Relaxed surfaces of GaMo5 (P-3m1)

Miller indices refer to the conventional cell with roughly a = 4.4 Å, c = 5.4 Å. A slab's termination, or an adsorbate's site, needn't be the most stable one. Unless it was free, the lattice is the bulk crystal's, which may come from another functional.

A (0001) slab (3 Ga and 15 Mo atoms), relaxed in r2SCAN with the first 8 atoms held:
18
Lattice="4.4536 0 0 -2.2268 3.8569 0 0 0 29.7419" pbc="T T F"
Ga 0 0 11.695
Mo 0 2.571 12.668
Mo 2.227 1.286 13.44
Mo 0 0 14.384
Mo 0 2.571 15.328
Mo 2.227 1.286 16.1
Ga 0 0 17.073
Mo 0 2.571 18.047
Mo 0 2.571 7.47
Mo 2.227 1.286 8.157
Mo 0 0 8.845
Mo 0 2.571 9.934
Mo 2.227 1.286 10.69
Mo 2.227 1.286 18.868
Mo 0 0 19.715
Mo 0 2.571 20.787
Mo 2.227 1.286 21.427
Ga 0 0 22.354

A (0001) slab (6 Ga and 30 Mo atoms), relaxed in r2SCAN:
36
Lattice="4.4536 0 0 0 7.7138 0 0 0 30.7153" pbc="T T F"
Ga 0 7.698 7.394
Mo 2.227 6.403 8.347
Mo 0 2.577 8.396
Mo 2.227 1.232 9.055
Mo 0 5.199 9.091
Mo 2.227 3.839 9.797
Mo 0 0.007 10.026
Mo 0 2.584 10.884
Mo 2.227 6.415 10.914
Mo 2.227 1.286 11.673
Mo 0 5.131 11.664
Ga 2.227 3.856 12.618
Ga 0 7.712 12.695
Mo 0 2.584 13.665
Mo 2.227 6.416 13.663
Mo 2.227 1.285 14.431
Mo 0 5.143 14.433
Mo 2.227 3.858 15.339
Mo 0 7.713 15.376
Mo 0 2.572 16.285
Mo 2.227 6.428 16.282
Mo 2.227 1.273 17.05
Mo 0 5.154 17.052
Ga 2.227 3.858 18.02
Ga 0 0.001 18.097
Mo 0 2.571 19.042
Mo 2.227 6.439 19.051
Mo 2.227 1.273 19.832
Mo 0 5.156 19.802
Mo 2.227 3.85 20.689
Mo 0 0.018 20.918
Mo 2.227 6.372 21.625
Mo 0 2.624 21.661
Mo 2.227 1.28 22.319
Mo 0 5.167 22.368
Ga 2.227 3.873 23.322

A (11-20) slab (5 Ga and 25 Mo atoms), relaxed in r2SCAN:
30
Lattice="5.3784 0 0 0 7.7138 0 0 0 23.4871" pbc="T T F"
Ga 0 0 7.115
Mo 4.287 2.524 7.338
Mo 1.091 5.19 7.338
Mo 2.689 0 7.359
Mo 1.755 2.516 7.378
Mo 3.624 5.197 7.378
Mo 0.944 1.289 9.504
Mo 3.632 1.284 9.525
Ga 0 3.857 9.501
Mo 2.689 3.857 9.488
Mo 1.746 6.429 9.525
Mo 4.434 6.425 9.504
Ga 0 0 11.744
Mo 2.689 0 11.744
Mo 1.738 2.561 11.744
Mo 4.421 2.58 11.744
Mo 0.957 5.134 11.744
Mo 3.641 5.153 11.744
Mo 0.944 1.289 13.983
Mo 3.632 1.284 13.963
Ga 0 3.857 13.986
Mo 2.689 3.857 13.999
Mo 1.746 6.429 13.963
Mo 4.434 6.425 13.983
Mo 2.689 0 16.128
Mo 1.755 2.516 16.109
Mo 4.287 2.524 16.149
Mo 1.091 5.19 16.149
Mo 3.624 5.197 16.109
Ga 0 0 16.372

A (10-10) slab (4 Ga and 20 Mo atoms), relaxed in r2SCAN with the first 8 atoms held:
24
Lattice="4.4536 0 0 0 5.3784 0 0 0 28.7219" pbc="T T F"
Mo 2.227 1.745 12.433
Mo 2.227 4.405 12.433
Ga 0 0 13.718
Mo 0 2.689 13.718
Mo 2.227 0.973 15.004
Mo 2.227 3.633 15.004
Mo 0 1.745 16.289
Mo 0 4.405 16.289
Mo 2.227 0.943 7.376
Mo 2.227 3.321 7.406
Mo 0 4.328 8.505
Mo 0 1.69 8.598
Mo 2.227 2.686 9.846
Ga 2.227 5.366 9.882
Mo 0 3.635 11.131
Mo 0 0.964 11.162
Mo 2.227 2.674 17.629
Ga 2.227 5.356 17.611
Mo 0 1.002 18.848
Mo 0 3.668 18.838
Mo 2.227 1.719 20.185
Mo 2.227 4.319 20.261
Mo 0 2.836 21.183
Ga 0 0.138 21.393

A (01-11) slab (10 Ga and 50 Mo atoms), relaxed in r2SCAN:
60
Lattice="4.4536 0 0 0 13.2368 0 0 0 30.2515" pbc="T T F"
Mo 0 2.447 7.606
Mo 2.227 3.885 7.949
Mo 0 10.329 8.034
Mo 0 5.212 8.531
Mo 2.227 11.66 8.515
Ga 2.227 6.773 8.674
Ga 0 13.233 8.746
Mo 2.227 1.606 9.128
Mo 0 8.115 9.319
Mo 2.227 9.475 9.895
Mo 0 2.974 9.997
Mo 2.227 4.482 10.428
Mo 0 11.036 10.386
Mo 2.227 12.552 10.887
Mo 0 5.972 11.01
Mo 0 0.694 11.481
Mo 2.227 7.335 11.517
Ga 2.227 2.225 11.929
Ga 0 8.867 11.987
Mo 0 3.797 12.521
Mo 2.227 10.408 12.467
Mo 2.227 5.187 13.123
Mo 0 11.778 13.056
Mo 2.227 0.051 13.531
Mo 0 6.703 13.581
Mo 0 1.55 14.032
Mo 2.227 8.215 14.076
Mo 2.227 2.938 14.627
Mo 0 9.584 14.663
Ga 0 4.495 15.126
Ga 2.227 11.114 15.126
Mo 2.227 6.052 15.624
Mo 0 12.643 15.589
Mo 2.227 0.775 16.176
Mo 0 7.44 16.22
Mo 0 2.288 16.67
Mo 2.227 8.939 16.721
Mo 2.227 3.803 17.128
Mo 0 10.45 17.195
Mo 0 5.193 17.731
Mo 2.227 11.82 17.784
Ga 0 0.124 18.265
Ga 2.227 6.766 18.323
Mo 2.227 1.656 18.734
Mo 0 8.297 18.77
Mo 0 3.018 19.242
Mo 2.227 9.676 19.364
Mo 2.227 4.508 19.823
Mo 0 11.191 19.865
Mo 0 6.017 20.254
Mo 2.227 12.752 20.356
Mo 0 0.875 20.932
Mo 2.227 7.384 21.124
Ga 0 8.994 21.505
Ga 2.227 2.218 21.578
Mo 0 3.778 21.72
Mo 2.227 10.568 21.737
Mo 0 11.899 22.218
Mo 2.227 5.106 22.302
Mo 0 6.543 22.645

A (01-12) slab (5 Ga and 25 Mo atoms), relaxed in r2SCAN:
30
Lattice="4.4536 0 0 0 9.4037 0 0 0 23.53" pbc="T T F"
Ga 0 0.031 7.121
Mo 2.227 1.569 7.409
Mo 2.227 4.8 7.435
Mo 0 6.367 7.403
Mo 0 3.094 7.506
Mo 2.227 7.852 7.461
Mo 2.227 0.064 9.541
Mo 0 4.787 9.476
Mo 0 7.884 9.53
Mo 0 1.564 9.576
Ga 2.227 3.159 9.574
Mo 2.227 6.289 9.602
Mo 0 3.211 11.717
Mo 2.227 7.939 11.727
Mo 0 0.04 11.813
Mo 2.227 1.626 11.765
Mo 2.227 4.716 11.803
Ga 0 6.328 11.765
Mo 2.227 6.366 13.928
Ga 2.227 0.092 13.956
Mo 0 1.687 13.954
Mo 2.227 3.187 13.989
Mo 0 4.771 14
Mo 0 7.869 14.054
Mo 0 0.158 16.024
Mo 2.227 1.682 16.121
Mo 2.227 4.803 16.069
Mo 0 6.289 16.127
Mo 2.227 7.855 16.095
Ga 0 3.22 16.409

A (10-12) slab (5 Ga and 25 Mo atoms), relaxed in r2SCAN:
30
Lattice="4.4536 0 0 0 9.4037 0 0 0 24.7962" pbc="T T F"
Mo 2.227 0.906 7.524
Mo 0 5.999 7.494
Ga 0 3.054 7.864
Mo 2.227 7.645 8.029
Mo 0 0.376 8.669
Mo 2.227 5.069 8.68
Mo 2.227 2.49 9.458
Mo 0 7.246 9.562
Mo 0 4.591 10.135
Ga 2.227 9.267 10.216
Mo 0 1.96 10.904
Mo 2.227 6.617 10.863
Mo 2.227 4.082 11.703
Mo 0 8.831 11.738
Mo 2.227 1.45 12.398
Ga 0 6.152 12.398
Mo 0 3.474 13.058
Mo 2.227 8.222 13.093
Mo 0 0.941 13.893
Mo 2.227 5.688 13.933
Ga 2.227 3.038 14.58
Mo 0 7.714 14.661
Mo 0 5.058 15.234
Mo 2.227 0.411 15.338
Mo 0 2.525 16.127
Mo 2.227 7.236 16.116
Mo 2.227 4.66 16.768
Ga 0 9.25 16.933
Mo 2.227 1.995 17.272
Mo 0 6.306 17.302

A (11-21) slab (10 Ga and 50 Mo atoms), relaxed in r2SCAN:
60
Lattice="6.983 0 0 1.5381 12.8608 0 0 0 24.8671" pbc="T T F"
Ga 6.896 0.084 7.498
Mo 8.065 10.298 7.831
Mo 3.845 3.969 7.851
Mo 2.778 1.281 8.116
Mo 7.121 7.678 8.117
Mo 6.266 5.12 8.4
Mo 3.584 11.565 8.381
Mo 5.666 2.535 8.715
Mo 2.938 8.962 8.78
Mo 6.216 12.715 8.91
Mo 2.043 6.311 8.951
Ga 1.406 3.686 9.2
Ga 5.648 10.044 9.176
Mo 0.777 1.09 9.744
Mo 5.02 7.41 9.659
Mo 4.195 4.93 10.091
Mo 1.453 11.359 10.054
Mo 3.486 2.327 10.308
Mo 7.73 8.724 10.332
Mo 7.067 6.124 10.755
Mo 4.312 12.568 10.773
Mo 6.265 3.567 11.03
Mo 3.538 10.009 11.048
Ga 5.536 0.917 11.367
Ga 2.846 7.348 11.384
Mo 6.393 11.147 11.746
Mo 2.148 4.724 11.758
Mo 1.344 2.203 12.077
Mo 5.603 8.613 12.061
Mo 4.926 5.998 12.446
Mo 2.174 12.431 12.421
Mo 4.219 3.365 12.79
Mo 1.498 9.815 12.806
Mo 3.415 0.844 13.109
Mo 7.691 7.281 13.121
Ga 7.009 4.65 13.5
Ga 4.255 11.08 13.483
Mo 6.281 2.001 13.837
Mo 3.562 8.419 13.819
Mo 2.789 5.86 14.094
Mo 7.017 12.305 14.112
Mo 6.354 9.704 14.535
Mo 2.077 3.24 14.559
Mo 1.368 0.637 14.776
Mo 5.648 7.069 14.813
Mo 4.786 4.478 15.123
Mo 2.081 11.018 15.208
Ga 4.157 1.881 15.667
Ga 1.453 8.384 15.691
Mo 5.058 12.117 15.916
Mo 0.885 5.714 15.957
Mo 4.163 9.467 16.087
Mo 6.88 3.032 16.152
Mo 6.28 0.448 16.467
Mo 3.517 6.863 16.486
Mo 6.963 10.75 16.75
Mo 2.784 4.287 16.751
Mo 1.718 1.599 17.016
Mo 6.019 8.13 17.036
Ga 5.65 5.483 17.369

A (20-21) slab (12 Ga and 60 Mo atoms), relaxed in r2SCAN:
72
Lattice="4.4536 0 0 0 22.8548 0 0 0 25.4717" pbc="T T F"
Mo 0 2.36 7.635
Mo 2.227 7.256 7.804
Mo 0 18.602 7.815
Mo 2.227 0.898 8.034
Mo 0 12.021 8.044
Ga 0 5.127 8.172
Ga 2.227 16.488 8.295
Mo 0 20.921 8.545
Mo 2.227 9.576 8.56
Mo 2.227 3.237 8.746
Mo 0 14.243 8.817
Mo 0 7.693 9.063
Mo 2.227 19.088 9.057
Mo 0 0.645 9.447
Mo 2.227 12.222 9.387
Mo 0 16.981 9.689
Mo 2.227 5.652 9.754
Ga 0 10.161 10.018
Ga 2.227 21.606 9.963
Mo 0 3.275 10.239
Mo 2.227 14.673 10.223
Mo 2.227 8.095 10.69
Mo 0 19.448 10.684
Mo 2.227 1.313 10.811
Mo 0 12.663 10.922
Mo 0 5.879 11.234
Mo 2.227 17.258 11.218
Mo 2.227 10.622 11.559
Mo 0 22.015 11.568
Ga 2.227 3.784 11.819
Ga 0 15.187 11.795
Mo 0 8.37 12.127
Mo 2.227 19.77 12.096
Mo 0 1.682 12.479
Mo 2.227 13.109 12.469
Mo 2.227 6.308 12.748
Mo 0 17.704 12.724
Mo 0 10.903 13.003
Mo 2.227 22.331 12.993
Mo 2.227 15.643 13.344
Mo 0 4.242 13.375
Ga 2.227 8.825 13.677
Ga 0 20.229 13.653
Mo 2.227 1.998 13.904
Mo 0 13.39 13.913
Mo 2.227 18.133 14.238
Mo 0 6.754 14.253
Mo 2.227 11.349 14.549
Mo 0 22.699 14.661
Mo 2.227 4.565 14.788
Mo 0 15.918 14.781
Mo 0 9.34 15.249
Mo 2.227 20.738 15.233
Ga 0 2.406 15.509
Ga 2.227 13.851 15.454
Mo 0 18.36 15.718
Mo 2.227 7.032 15.783
Mo 2.227 0.512 16.025
Mo 0 11.791 16.085
Mo 0 4.924 16.415
Mo 2.227 16.32 16.409
Mo 2.227 9.77 16.655
Mo 0 20.776 16.726
Mo 2.227 3.091 16.927
Mo 0 14.436 16.912
Ga 0 7.524 17.177
Ga 2.227 18.885 17.3
Mo 0 0.26 17.438
Mo 2.227 11.992 17.428
Mo 2.227 5.411 17.656
Mo 0 16.757 17.668
Mo 2.227 21.653 17.837

A (10-13) slab (14 Ga and 70 Mo atoms), relaxed in r2SCAN:
84
Lattice="8.9071 0 0 2.2268 12.7596 0 0 0 25.9603" pbc="T T F"
Mo 8.9 1.041 7.469
Mo 6.675 11.112 7.711
Mo 2.229 11.281 7.673
Ga 2.246 5.83 8.016
Ga 6.648 5.783 8.036
Mo 2.224 8.585 8.049
Mo 6.687 8.56 8.08
Mo 1.937 3.213 8.439
Mo 6.986 3.175 8.439
Mo 2.105 0.43 8.809
Mo 6.789 0.404 8.815
Mo 4.472 10.385 8.855
Mo 8.897 10.38 8.865
Mo 8.919 7.578 9.141
Mo 4.445 7.598 9.152
Mo 8.909 4.752 9.346
Ga 4.46 2.22 9.387
Mo 4.445 4.918 9.444
Mo 6.682 12.258 9.823
Ga 8.917 2.128 9.884
Mo 2.223 12.229 9.988
Mo 2.228 9.572 10.304
Mo 6.679 9.562 10.326
Mo 2.207 6.861 10.523
Mo 6.699 6.853 10.527
Mo 2.252 4.172 10.786
Mo 6.65 4.172 10.785
Mo 2.278 1.506 11.138
Mo 6.638 1.514 11.148
Ga 4.491 11.501 11.361
Ga 8.869 11.511 11.378
Mo 4.452 8.76 11.535
Mo 8.908 8.764 11.538
Mo 4.452 6.106 11.924
Mo 8.908 6.094 11.924
Mo 4.455 3.373 12.127
Mo 8.904 3.398 12.193
Mo 4.465 0.657 12.391
Mo 8.896 0.663 12.423
Mo 2.222 10.763 12.778
Mo 6.685 10.761 12.789
Ga 2.227 8.032 12.98
Ga 6.68 8.032 12.98
Mo 2.231 5.301 13.183
Mo 6.675 5.303 13.171
Mo 2.238 2.641 13.538
Mo 6.669 2.647 13.57
Mo 4.456 12.666 13.767
Mo 8.905 12.69 13.833
Mo 4.453 9.97 14.036
Mo 8.909 9.957 14.036
Mo 4.453 7.299 14.423
Mo 8.909 7.304 14.425
Ga 4.491 4.552 14.582
Ga 8.87 4.562 14.6
Mo 4.496 1.79 14.812
Mo 8.856 1.797 14.823
Mo 2.201 11.892 15.174
Mo 6.711 11.891 15.175
Mo 2.247 9.203 15.438
Mo 6.662 9.211 15.433
Mo 6.681 6.502 15.634
Mo 2.225 6.491 15.657
Mo 2.231 3.834 15.972
Ga 2.217 1.175 16.076
Mo 6.678 3.806 16.138
Mo 8.916 11.145 16.517
Ga 6.673 1.083 16.574
Mo 4.452 11.311 16.615
Mo 4.442 8.485 16.819
Mo 8.916 8.466 16.808
Mo 4.344 2.9 17.145
Mo 4.464 5.683 17.095
Mo 8.889 5.679 17.106
Mo 9.029 2.873 17.151
Mo 0.289 0.091 17.522
Mo 4.148 0.128 17.521
Mo 2.23 7.478 17.912
Mo 6.674 7.504 17.88
Ga 2.207 10.234 17.944
Ga 6.713 10.281 17.924
Mo 6.685 4.951 18.249
Mo 2.225 4.783 18.287
Mo 2.234 2.263 18.491

A (12-32) slab (9 Ga and 45 Mo atoms), relaxed in r2SCAN:
54
Lattice="6.983 0 0 1.3022 10.3232 0 0 0 24.906" pbc="T T F"
Mo 5.784 6.589 7.439
Ga 1.472 10.256 7.39
Mo 4.859 1.439 7.543
Mo 2.848 3.415 7.504
Mo 0.797 5.166 7.472
Mo 3.709 8.574 7.553
Ga 5.511 3.976 8.325
Mo 0.727 2.399 8.491
Mo 6.145 9.156 8.497
Mo 3.438 5.775 8.585
Mo 1.444 7.561 8.616
Mo 2.731 0.575 8.672
Mo 3.512 2.912 9.833
Mo 6.304 6.292 9.782
Mo 5.622 1.176 9.901
Mo 1.376 4.603 9.908
Ga 4.178 8.026 10.027
Mo 1.992 9.72 9.954
Ga 1.409 1.776 11.128
Mo 4.226 5.202 11.136
Mo 3.592 0.069 11.162
Mo 6.239 3.446 11.163
Mo 2.045 6.89 11.173
Mo 6.9 8.6 11.202
Mo 2.163 4.089 12.409
Mo 2.787 9.225 12.428
Mo 6.332 0.602 12.453
Mo 4.196 2.303 12.478
Ga 6.983 5.764 12.453
Mo 4.82 7.439 12.497
Mo 2.089 1.136 13.744
Mo 7.066 2.928 13.704
Mo 4.938 4.638 13.733
Mo 7.727 8.082 13.743
Mo 2.757 6.326 13.77
Ga 5.574 9.752 13.778
Ga 2.805 3.502 14.879
Mo 0.059 0.029 15.005
Mo 4.991 1.808 14.952
Mo 5.607 6.925 14.998
Mo 0.679 5.235 15.124
Mo 3.471 8.616 15.073
Mo 2.95 0.63 16.234
Mo 5.539 3.967 16.29
Mo 3.545 5.753 16.321
Mo 0.838 2.372 16.409
Mo 6.256 9.129 16.415
Ga 1.472 7.552 16.581
Mo 3.274 2.954 17.353
Mo 6.186 6.362 17.434
Mo 4.135 8.113 17.402
Mo 2.124 10.089 17.363
Ga 5.511 1.272 17.516
Mo 1.199 4.939 17.467

A (10-14) slab (9 Ga and 45 Mo atoms), relaxed in r2SCAN:
54
Lattice="4.4536 0 0 0 16.3382 0 0 0 24.8826" pbc="T T F"
Ga 0 1.991 7.24
Mo 0 7.463 7.429
Mo 0 9.831 7.435
Mo 0 4.682 7.581
Mo 0 12.684 7.6
Mo 0 15.717 7.584
Ga 2.227 14.378 8.381
Mo 2.227 0.743 8.522
Mo 2.227 3.521 8.569
Mo 2.227 6.303 8.581
Mo 2.227 11.673 8.555
Mo 2.227 9.024 8.714
Mo 0 2.617 9.864
Mo 0 5.356 9.927
Mo 0 8.035 9.854
Ga 0 10.772 9.924
Mo 0 13.525 9.866
Mo 0 16.247 9.967
Mo 2.227 4.394 11.048
Mo 2.227 12.604 11.118
Mo 2.227 15.323 11.124
Mo 2.227 1.73 11.206
Ga 2.227 7.166 11.203
Mo 2.227 9.911 11.245
Mo 0 0.811 12.388
Ga 0 3.541 12.441
Mo 0 8.98 12.377
Mo 0 11.71 12.441
Mo 0 6.271 12.495
Mo 0 14.441 12.506
Mo 2.227 13.509 13.638
Mo 2.227 5.352 13.676
Ga 2.227 16.255 13.68
Mo 2.227 2.688 13.835
Mo 2.227 8.097 13.758
Mo 2.227 10.816 13.765
Mo 0 7.173 14.915
Mo 0 1.726 14.956
Mo 0 4.465 15.018
Mo 0 9.895 15.017
Ga 0 12.648 14.958
Mo 0 15.386 15.028
Mo 2.227 14.397 16.169
Mo 2.227 0.779 16.301
Mo 2.227 3.561 16.313
Mo 2.227 11.748 16.328
Mo 2.227 6.339 16.361
Ga 2.227 9.043 16.502
Mo 0 2.401 17.302
Mo 0 7.704 17.299
Mo 0 10.736 17.282
Mo 0 13.59 17.447
Mo 0 15.958 17.454
Ga 0 5.091 17.642
